Relaxed structures: Imma Ca3GeO(110) on P-3m1 MgAl2C2(0001)

2 cells of Ca3GeO(110) on 8 of MgAl2C2(0001), with [001] along [11-20]; the film is strained by +1.4% and +0.9% in the plane and −0.4% along its normal. The learned potential PET-MAD placed the film on the substrate, for up to three pairs of terminations. DFT then relaxed up to 6 Å on each side of the interface, with the rest of the substrate held and the rest of the film rigid, and the same atoms of each slab alone.

The interface (64 Al, 64 C, 54 Ca, 18 Ge, 32 Mg and 18 O atoms), relaxed in r2SCAN+rVV10:
250
Lattice="6.7324 0 0 0 11.6609 0 0 0 60.48" pbc="T T F"
Al 1.682 0.975 6.982
Al 5.049 0.975 6.982
Al 3.366 3.891 6.982
Al 6.732 3.891 6.982
Al 1.682 6.806 6.982
Al 5.049 6.806 6.982
Al 3.366 9.721 6.982
Al 6.732 9.721 6.982
C 0 1.946 7.413
C 3.366 1.946 7.413
C 1.683 4.861 7.413
C 5.049 4.861 7.413
C 0 7.776 7.413
C 3.366 7.776 7.413
C 1.683 10.692 7.413
C 5.049 10.692 7.413
Mg 0.001 0.004 8.999
Mg 3.367 0.004 8.999
Mg 1.684 2.919 8.999
Mg 5.05 2.919 8.999
Mg 0.001 5.834 8.999
Mg 3.367 5.834 8.999
Mg 1.684 8.75 8.999
Mg 5.05 8.75 8.999
C 1.684 0.973 10.555
C 5.05 0.973 10.555
C 0.001 3.888 10.555
C 3.367 3.888 10.555
C 1.684 6.803 10.555
C 5.05 6.803 10.555
C 0.001 9.719 10.555
C 3.367 9.719 10.555
Al -0.001 1.945 11.016
Al 3.366 1.945 11.016
Al 1.683 4.86 11.016
Al 5.049 4.86 11.016
Al -0.001 7.775 11.016
Al 3.366 7.775 11.016
Al 1.683 10.69 11.016
Al 5.049 10.69 11.016
Al 1.683 0.972 12.748
Al 5.049 0.972 12.748
Al 0 3.887 12.748
Al 3.366 3.887 12.748
Al 1.683 6.802 12.748
Al 5.049 6.802 12.748
Al 0 9.717 12.748
Al 3.366 9.717 12.748
C 0 1.944 13.212
C 3.366 1.944 13.212
C 1.683 4.859 13.212
C 5.049 4.859 13.212
C 0 7.774 13.212
C 3.366 7.774 13.212
C 1.683 10.689 13.212
C 5.049 10.689 13.212
Mg 0 0 14.766
Mg 3.366 0 14.766
Mg 1.683 2.915 14.766
Mg 5.049 2.915 14.766
Mg 0 5.83 14.766
Mg 3.366 5.83 14.766
Mg 1.683 8.746 14.766
Mg 5.049 8.746 14.766
C 1.683 0.972 16.32
C 5.049 0.972 16.32
C 0 3.887 16.32
C 3.366 3.887 16.32
C 1.683 6.802 16.32
C 5.049 6.802 16.32
C 0 9.717 16.32
C 3.366 9.717 16.32
Al 0 1.944 16.784
Al 3.366 1.944 16.784
Al 1.683 4.859 16.784
Al 5.049 4.859 16.784
Al 0 7.774 16.784
Al 3.366 7.774 16.784
Al 1.683 10.689 16.784
Al 5.049 10.689 16.784
Al 1.683 0.972 18.508
Al 5.049 0.972 18.508
Al 0 3.887 18.508
Al 3.366 3.887 18.508
Al 1.683 6.802 18.508
Al 5.049 6.802 18.508
Al 0 9.717 18.508
Al 3.366 9.717 18.508
C 0 1.944 18.973
C 3.366 1.944 18.973
C 1.683 4.859 18.973
C 5.049 4.859 18.973
C 0 7.774 18.973
C 3.366 7.774 18.973
C 1.683 10.689 18.973
C 5.049 10.689 18.973
Mg 0 0 20.526
Mg 3.366 0 20.526
Mg 1.683 2.915 20.526
Mg 5.049 2.915 20.526
Mg 0 5.83 20.526
Mg 3.366 5.83 20.526
Mg 1.683 8.746 20.526
Mg 5.049 8.746 20.526
C 1.683 0.972 22.08
C 5.049 0.972 22.08
C 0 3.887 22.08
C 3.366 3.887 22.08
C 1.683 6.802 22.08
C 5.049 6.802 22.08
C 0 9.717 22.08
C 3.366 9.717 22.08
Al 0 1.944 22.544
Al 3.366 1.944 22.544
Al 1.683 4.859 22.544
Al 5.049 4.859 22.544
Al 0 7.774 22.544
Al 3.366 7.774 22.544
Al 1.683 10.689 22.544
Al 5.049 10.689 22.544
Al 1.684 0.976 24.273
Al 5.049 0.965 24.292
Al 0.008 3.885 24.28
Al 3.36 3.883 24.282
Al 1.683 6.809 24.294
Al 5.05 6.814 24.276
Al 3.372 9.713 24.268
Al 6.727 9.713 24.271
C 3.376 1.945 24.743
C 6.724 1.945 24.746
C 5.05 4.861 24.729
C 0.004 7.765 24.742
C 3.362 7.765 24.743
C 1.683 10.688 24.692
C 5.049 10.695 24.718
C 1.683 4.868 24.769
Mg 1.683 2.854 26.325
Mg 5.061 2.991 26.289
Mg 3.439 5.794 26.293
Mg 6.657 5.798 26.294
Mg 5.046 8.82 26.315
Mg 1.691 8.892 26.304
Mg 0.119 11.589 26.302
Mg 3.245 11.583 26.302
C 1.703 0.961 27.694
C 3.353 9.722 27.704
C 6.73 9.744 27.693
C 3.384 3.9 27.812
C 6.704 3.877 27.825
C 5.07 6.774 27.848
Al 5.048 4.85 28.271
Al 1.677 10.692 28.38
Al 0.176 1.963 28.545
Al 3.236 1.994 28.514
Al 3.502 7.883 28.528
Al 6.63 7.918 28.508
Al 5.033 10.536 28.493
Al 1.671 4.699 28.556
C 5.055 0.96 28.914
C 1.687 6.818 28.909
O 1.657 10.698 30.139
Ca 0.006 5.987 30.843
Ca 3.342 0.092 30.939
Ca 5.161 2.81 30.896
Ca 3.257 5.825 30.927
Ge 1.662 2.929 30.973
Ca 1.811 8.732 30.981
Ge 5.019 8.736 31.006
Ca 6.62 11.537 31.013
O 1.641 6.776 32.334
O 5.018 0.999 32.379
Ge 5.009 4.867 33.537
Ca 3.369 2.092 33.599
Ca 1.43 4.842 33.631
Ca 6.718 7.91 33.593
Ca 0.007 1.781 33.748
Ca 3.349 7.638 33.746
Ca 4.784 10.7 33.706
Ge 1.665 10.687 33.755
O 1.664 2.928 35.023
O 5.027 8.733 35.03
Ca 3.336 4.056 36.248
Ca 6.703 9.887 36.248
Ca 1.935 0.976 36.368
Ge 5.025 0.97 36.362
Ge 1.659 6.801 36.362
Ca 5.301 6.807 36.368
Ca 6.697 3.721 36.473
Ca 3.331 9.551 36.473
O 5.02 4.858 37.716
O 1.654 10.689 37.716
Ca 6.707 0.168 38.951
Ca 3.341 5.999 38.951
Ge 1.656 2.912 39.062
Ca 4.741 2.911 39.06
Ca 1.374 8.741 39.06
Ge 5.022 8.742 39.062
Ca 6.708 5.659 39.173
Ca 3.342 11.489 39.173
O 5.019 0.972 40.414
O 1.653 6.803 40.414
Ca 6.703 2.114 41.644
Ca 3.336 7.945 41.644
Ca 1.935 4.865 41.764
Ge 5.025 4.859 41.758
Ge 1.659 10.689 41.758
Ca 5.301 10.695 41.764
Ca 3.331 1.779 41.869
Ca 6.697 7.609 41.869
O 1.654 2.916 43.112
O 5.02 8.747 43.112
Ca 6.707 4.057 44.347
Ca 3.341 9.887 44.347
Ca 1.374 0.969 44.456
Ge 5.022 0.97 44.458
Ge 1.656 6.8 44.458
Ca 4.741 6.799 44.456
Ca 3.342 3.717 44.569
Ca 6.708 9.547 44.569
O 5.019 4.86 45.809
O 1.653 10.691 45.809
Ca 3.336 0.172 47.04
Ca 6.703 6.003 47.04
Ge 1.659 2.917 47.155
Ca 5.301 2.923 47.16
Ge 5.025 8.747 47.155
Ca 1.935 8.753 47.16
Ca 3.331 5.667 47.265
Ca 6.697 11.498 47.265
O 5.035 0.979 48.473
O 1.657 6.787 48.47
Ca 0.005 7.893 49.739
Ca 3.457 2.198 49.837
Ge 5.014 4.84 49.79
Ge 1.676 10.72 49.833
Ca 4.736 10.669 49.764
Ca 0.049 1.712 49.898
Ca 1.324 4.854 49.919
Ca 3.397 7.525 49.937
O 5.035 8.719 51.211
O 1.581 2.915 51.365
Ca 6.726 9.831 52.264
Ge 5.004 0.652 52.381
Ca 2.007 1.007 52.446
Ge 1.625 7.118 52.359
Ca 3.376 9.54 52.494
Ca 6.117 3.407 52.629
Ca 5.422 6.622 52.613
Ca 2.93 4.495 52.776
O 4.854 4.802 53.511

The strained slab of Imma Ca3GeO(110) alone (54 Ca, 18 Ge and 18 O atoms), relaxed in r2SCAN+rVV10:
90
Lattice="6.7324 0 0 0 11.6609 0 0 0 38.4" pbc="T T F"
O 1.49 10.742 7.441
Ca 6.295 11.057 8.165
Ca 2.753 0.481 8.314
Ca 2.054 8.926 8.341
Ca 5.378 2.858 8.504
Ca 0.011 6.024 8.462
Ge 1.635 3.234 8.572
Ge 4.987 8.423 8.617
Ca 3.345 5.713 8.675
O 4.955 0.959 9.59
O 1.675 6.827 9.753
Ca 0.038 8.014 11.031
Ca 4.692 10.688 11.027
Ca 0.075 1.671 11.138
Ca 3.412 2.137 11.063
Ge 5.047 4.818 11.089
Ca 1.383 4.877 11.191
Ca 3.366 7.655 11.224
Ge 1.65 10.71 11.163
O 1.671 2.914 12.474
O 5.025 8.756 12.479
Ca 3.334 4.061 13.688
Ca 6.7 9.892 13.688
Ca 1.932 0.982 13.808
Ge 5.022 0.976 13.803
Ge 1.656 6.806 13.803
Ca 5.298 6.812 13.808
Ca 6.695 3.726 13.913
Ca 3.329 9.557 13.913
O 5.018 4.864 15.156
O 1.652 10.694 15.156
Ca 6.705 0.174 16.391
Ca 3.338 6.004 16.391
Ge 1.653 2.917 16.502
Ca 4.738 2.916 16.5
Ca 1.372 8.746 16.5
Ge 5.019 8.747 16.502
Ca 6.705 5.664 16.613
Ca 3.339 11.494 16.613
O 5.017 0.977 17.854
O 1.651 6.808 17.854
Ca 6.7 2.119 19.084
Ca 3.334 7.95 19.084
Ca 1.932 4.87 19.204
Ge 5.022 4.864 19.199
Ge 1.656 10.695 19.199
Ca 5.298 10.7 19.204
Ca 3.329 1.784 19.309
Ca 6.695 7.615 19.309
O 1.652 2.921 20.552
O 5.018 8.752 20.552
Ca 6.705 4.062 21.787
Ca 3.338 9.892 21.787
Ca 1.372 0.974 21.896
Ge 5.019 0.975 21.898
Ge 1.653 6.805 21.898
Ca 4.738 6.804 21.896
Ca 3.339 3.722 22.009
Ca 6.705 9.552 22.009
O 5.017 4.866 23.25
O 1.651 10.696 23.25
Ca 3.334 0.177 24.481
Ca 6.7 6.008 24.481
Ge 1.656 2.922 24.595
Ca 5.298 2.928 24.6
Ca 1.932 8.758 24.6
Ge 5.022 8.752 24.595
Ca 3.329 5.673 24.705
Ca 6.695 11.503 24.705
O 5.033 0.984 25.913
O 1.655 6.793 25.91
Ge 5.012 4.845 27.23
Ca 0.003 7.898 27.179
Ca 4.733 10.674 27.204
Ca 0.046 1.717 27.338
Ca 3.455 2.203 27.277
Ge 1.673 10.725 27.273
Ca 1.322 4.859 27.359
Ca 3.394 7.53 27.377
O 5.033 8.724 28.651
O 1.578 2.92 28.805
Ca 6.723 9.837 29.704
Ge 5.001 0.658 29.821
Ge 1.623 7.123 29.799
Ca 2.004 1.012 29.886
Ca 3.373 9.545 29.934
Ca 6.114 3.412 30.069
Ca 5.42 6.627 30.053
Ca 2.927 4.5 30.216
O 4.852 4.807 30.951

The interface (64 Al, 64 C, 54 Ca, 18 Ge, 32 Mg and 18 O atoms), relaxed in r2SCAN+rVV10:
250
Lattice="6.7324 0 0 0 11.6609 0 0 0 61.44" pbc="T T F"
Al 1.682 0.975 6.859
Al 5.049 0.975 6.859
Al 3.366 3.891 6.859
Al 6.732 3.891 6.859
Al 1.682 6.806 6.859
Al 5.049 6.806 6.859
Al 3.366 9.721 6.859
Al 6.732 9.721 6.859
C 0 1.946 7.29
C 3.366 1.946 7.29
C 1.683 4.861 7.29
C 5.049 4.861 7.29
C 0 7.776 7.29
C 3.366 7.776 7.29
C 1.683 10.692 7.29
C 5.049 10.692 7.29
Mg 0.001 0.004 8.876
Mg 3.367 0.004 8.876
Mg 1.684 2.919 8.876
Mg 5.05 2.919 8.876
Mg 0.001 5.834 8.876
Mg 3.367 5.834 8.876
Mg 1.684 8.75 8.876
Mg 5.05 8.75 8.876
C 1.684 0.973 10.432
C 5.05 0.973 10.432
C 0.001 3.888 10.432
C 3.367 3.888 10.432
C 1.684 6.803 10.432
C 5.05 6.803 10.432
C 0.001 9.719 10.432
C 3.367 9.719 10.432
Al -0.001 1.945 10.893
Al 3.366 1.945 10.893
Al 1.683 4.86 10.893
Al 5.049 4.86 10.893
Al -0.001 7.775 10.893
Al 3.366 7.775 10.893
Al 1.683 10.69 10.893
Al 5.049 10.69 10.893
Al 1.683 0.972 12.624
Al 5.049 0.972 12.624
Al 0 3.887 12.624
Al 3.366 3.887 12.624
Al 1.683 6.802 12.624
Al 5.049 6.802 12.624
Al 0 9.717 12.624
Al 3.366 9.717 12.624
C 0 1.944 13.089
C 3.366 1.944 13.089
C 1.683 4.859 13.089
C 5.049 4.859 13.089
C 0 7.774 13.089
C 3.366 7.774 13.089
C 1.683 10.689 13.089
C 5.049 10.689 13.089
Mg 0 0 14.643
Mg 3.366 0 14.643
Mg 1.683 2.915 14.643
Mg 5.049 2.915 14.643
Mg 0 5.83 14.643
Mg 3.366 5.83 14.643
Mg 1.683 8.746 14.643
Mg 5.049 8.746 14.643
C 1.683 0.972 16.196
C 5.049 0.972 16.196
C 0 3.887 16.196
C 3.366 3.887 16.196
C 1.683 6.802 16.196
C 5.049 6.802 16.196
C 0 9.717 16.196
C 3.366 9.717 16.196
Al 0 1.944 16.66
Al 3.366 1.944 16.66
Al 1.683 4.859 16.66
Al 5.049 4.859 16.66
Al 0 7.774 16.66
Al 3.366 7.774 16.66
Al 1.683 10.689 16.66
Al 5.049 10.689 16.66
Al 1.683 0.972 18.385
Al 5.049 0.972 18.385
Al 0 3.887 18.385
Al 3.366 3.887 18.385
Al 1.683 6.802 18.385
Al 5.049 6.802 18.385
Al 0 9.717 18.385
Al 3.366 9.717 18.385
C 0 1.944 18.849
C 3.366 1.944 18.849
C 1.683 4.859 18.849
C 5.049 4.859 18.849
C 0 7.774 18.849
C 3.366 7.774 18.849
C 1.683 10.689 18.849
C 5.049 10.689 18.849
Mg 0 0 20.403
Mg 3.366 0 20.403
Mg 1.683 2.915 20.403
Mg 5.049 2.915 20.403
Mg 0 5.83 20.403
Mg 3.366 5.83 20.403
Mg 1.683 8.746 20.403
Mg 5.049 8.746 20.403
C 1.683 0.972 21.956
C 5.049 0.972 21.956
C 0 3.887 21.956
C 3.366 3.887 21.956
C 1.683 6.802 21.956
C 5.049 6.802 21.956
C 0 9.717 21.956
C 3.366 9.717 21.956
Al 0 1.944 22.421
Al 3.366 1.944 22.421
Al 1.683 4.859 22.421
Al 5.049 4.859 22.421
Al 0 7.774 22.421
Al 3.366 7.774 22.421
Al 1.683 10.689 22.421
Al 5.049 10.689 22.421
Al 1.686 0.975 24.144
Al 1.683 6.804 24.137
Al 3.373 9.715 24.137
Al 5.046 0.968 24.156
Al 0.013 3.882 24.157
Al 3.353 3.88 24.172
Al 5.053 6.81 24.167
Al 0 9.716 24.153
C 0.011 1.942 24.591
C 3.354 1.946 24.593
C 1.685 4.872 24.63
C 5.048 4.857 24.625
C 0.01 7.777 24.629
C 3.361 7.774 24.613
C 1.684 10.687 24.63
C 5.053 10.672 24.584
Mg 5.098 2.832 26.134
Mg 0.027 5.81 26.141
Mg 1.742 8.734 26.137
Mg 3.429 11.652 26.132
Mg 6.668 0.069 26.162
Mg 3.354 5.881 26.159
Mg 5.018 8.806 26.23
Mg 1.609 2.815 26.3
C 5.025 0.968 27.336
C 0.001 3.861 27.717
C 5.043 6.813 27.696
C 3.378 9.72 27.709
C 1.697 6.791 27.753
C 1.65 0.984 28.009
Al 5.103 4.887 28.127
C 6.689 9.715 28.141
C 3.39 3.868 28.155
Al 1.651 4.847 28.236
Al 6.73 7.73 28.182
Al 3.374 7.79 28.199
Al 1.708 10.662 28.179
Al 3.498 1.82 28.29
Al 6.521 1.896 28.349
Al 4.971 10.874 28.33
Ge 5.182 0.949 30.532
Ca 1.545 1.051 30.688
Ca 3.799 3.736 30.721
Ca 6.464 9.805 30.768
O 1.626 10.736 31.887
O 5.187 4.728 32.075
Ca 0.205 5.841 32.744
Ca 3.651 11.653 32.912
Ca 5.623 2.838 33.157
Ge 1.978 2.932 33.178
Ca 2.142 8.826 33.156
Ge 5.247 8.674 33.28
Ca 3.773 5.69 33.45
Ca 0.265 11.491 33.502
O 1.884 6.79 34.399
O 5.241 0.914 34.567
Ca 3.523 2.033 35.702
Ca 0.144 7.8 35.693
Ca 1.595 4.808 35.785
Ge 5.27 4.799 35.949
Ge 1.899 10.626 35.899
Ca 4.958 10.645 35.891
Ca 3.503 7.613 36.004
Ca 0.119 1.791 36.059
O 1.869 2.87 37.21
O 5.235 8.7 37.21
Ca 3.552 4.012 38.441
Ca 0.186 9.842 38.441
Ca 2.151 0.932 38.56
Ge 5.241 0.926 38.555
Ge 1.874 6.756 38.555
Ca 5.517 6.762 38.56
Ca 0.181 3.677 38.666
Ca 3.547 9.507 38.666
O 5.236 4.814 39.908
O 1.87 10.644 39.908
Ca 0.191 0.124 41.143
Ca 3.557 5.954 41.143
Ge 1.871 2.867 41.255
Ca 4.957 2.866 41.252
Ca 1.59 8.697 41.252
Ge 5.238 8.698 41.255
Ca 0.192 5.614 41.366
Ca 3.558 11.445 41.366
O 5.235 0.928 42.606
O 1.869 6.758 42.606
Ca 0.186 2.07 43.837
Ca 3.552 7.9 43.837
Ca 2.151 4.82 43.956
Ge 5.241 4.814 43.951
Ge 1.874 10.645 43.951
Ca 5.517 10.651 43.956
Ca 3.547 1.734 44.062
Ca 0.181 7.565 44.062
O 1.87 2.872 45.305
O 5.236 8.702 45.305
Ca 0.191 4.012 46.539
Ca 3.557 9.843 46.539
Ca 1.59 0.924 46.648
Ca 4.957 6.755 46.648
Ge 5.238 0.925 46.651
Ge 1.871 6.756 46.651
Ca 3.558 3.672 46.762
Ca 0.192 9.503 46.762
O 5.235 4.816 48.002
O 1.869 10.647 48.002
Ca 3.552 0.128 49.233
Ca 0.186 5.958 49.233
Ge 1.838 2.877 49.277
Ca 2.197 8.709 49.314
Ge 5.237 8.711 49.298
Ca 5.53 2.886 49.405
Ca 3.538 5.621 49.493
Ca 0.189 11.495 49.496
O 1.871 6.782 50.627
O 5.232 0.915 50.79
Ca 0.186 7.934 51.712
Ca 3.435 2.096 51.836
Ge 1.892 10.722 51.912
Ge 5.114 4.768 52.048
Ca 1.439 4.905 52.083
Ca 4.971 10.541 52.096
Ca 0.247 1.838 52.342
Ca 3.51 7.632 52.279
O 1.92 2.992 53.185
O 5.568 8.665 53.358
Ca 0.874 9.468 54.391
Ca 5.645 6.704 54.532
Ca 3.026 4.114 54.632
Ge 1.89 6.767 54.563

The strained slab of Imma Ca3GeO(110) alone (54 Ca, 18 Ge and 18 O atoms), relaxed in r2SCAN+rVV10:
90
Lattice="6.7324 0 0 0 11.6609 0 0 0 38.4" pbc="T T F"
Ge 5.254 0.931 7.221
Ca 4.12 3.594 7.175
Ca 1.513 1.002 7.256
Ca 6.29 9.892 7.433
O 1.562 10.702 8.461
O 5.21 4.705 8.63
Ca 3.632 0.027 9.503
Ca 0.166 5.83 9.48
Ge 2.029 2.931 9.736
Ca 2.117 8.824 9.732
Ca 5.653 2.811 9.76
Ge 5.235 8.635 9.889
Ca 3.709 5.603 9.975
Ca 0.253 11.507 10.091
O 1.878 6.772 11.001
O 5.245 0.911 11.189
Ca 3.531 2.037 12.297
Ca 0.177 7.819 12.319
Ca 1.607 4.805 12.407
Ge 5.278 4.801 12.527
Ge 1.889 10.626 12.499
Ca 4.948 10.64 12.488
Ca 3.541 7.585 12.562
Ca 0.12 1.774 12.672
O 1.876 2.863 13.808
O 5.242 8.693 13.808
Ca 3.559 4.005 15.039
Ca 0.193 9.835 15.039
Ca 2.158 0.925 15.159
Ge 5.248 0.919 15.153
Ge 1.881 6.749 15.153
Ca 5.524 6.755 15.159
Ca 0.188 3.67 15.264
Ca 3.554 9.5 15.264
O 5.243 4.807 16.506
O 1.877 10.637 16.506
Ca 0.198 0.117 17.741
Ca 3.564 5.947 17.741
Ge 1.879 2.86 17.853
Ca 4.964 2.859 17.851
Ca 1.597 8.69 17.851
Ge 5.245 8.691 17.853
Ca 0.199 5.607 17.964
Ca 3.565 11.438 17.964
O 5.242 0.921 19.204
O 1.876 6.751 19.204
Ca 0.193 2.063 20.435
Ca 3.559 7.893 20.435
Ge 5.248 4.807 20.549
Ge 1.881 10.638 20.549
Ca 2.158 4.813 20.555
Ca 5.524 10.644 20.555
Ca 3.554 1.727 20.66
Ca 0.188 7.558 20.66
O 1.877 2.865 21.902
O 5.243 8.695 21.902
Ca 0.198 4.005 23.137
Ca 3.564 9.836 23.137
Ca 1.597 0.917 23.247
Ge 5.245 0.918 23.249
Ge 1.879 6.749 23.249
Ca 4.964 6.747 23.247
Ca 3.565 3.665 23.36
Ca 0.199 9.495 23.36
O 5.242 4.809 24.6
O 1.876 10.639 24.6
Ca 3.559 0.121 25.831
Ca 0.193 5.951 25.831
Ge 1.845 2.869 25.875
Ca 2.204 8.701 25.912
Ge 5.244 8.704 25.896
Ca 5.537 2.879 26.003
Ca 3.545 5.614 26.091
Ca 0.196 11.488 26.094
O 1.878 6.775 27.225
O 5.239 0.908 27.388
Ca 0.193 7.926 28.31
Ca 3.442 2.089 28.434
Ge 1.899 10.715 28.51
Ge 5.121 4.761 28.646
Ca 1.446 4.898 28.68
Ca 4.978 10.534 28.694
Ca 0.254 1.831 28.94
Ca 3.517 7.625 28.877
O 1.927 2.985 29.783
O 5.575 8.658 29.956
Ca 0.881 9.461 30.989
Ca 5.652 6.697 31.13
Ca 3.033 4.107 31.23
Ge 1.897 6.76 31.161
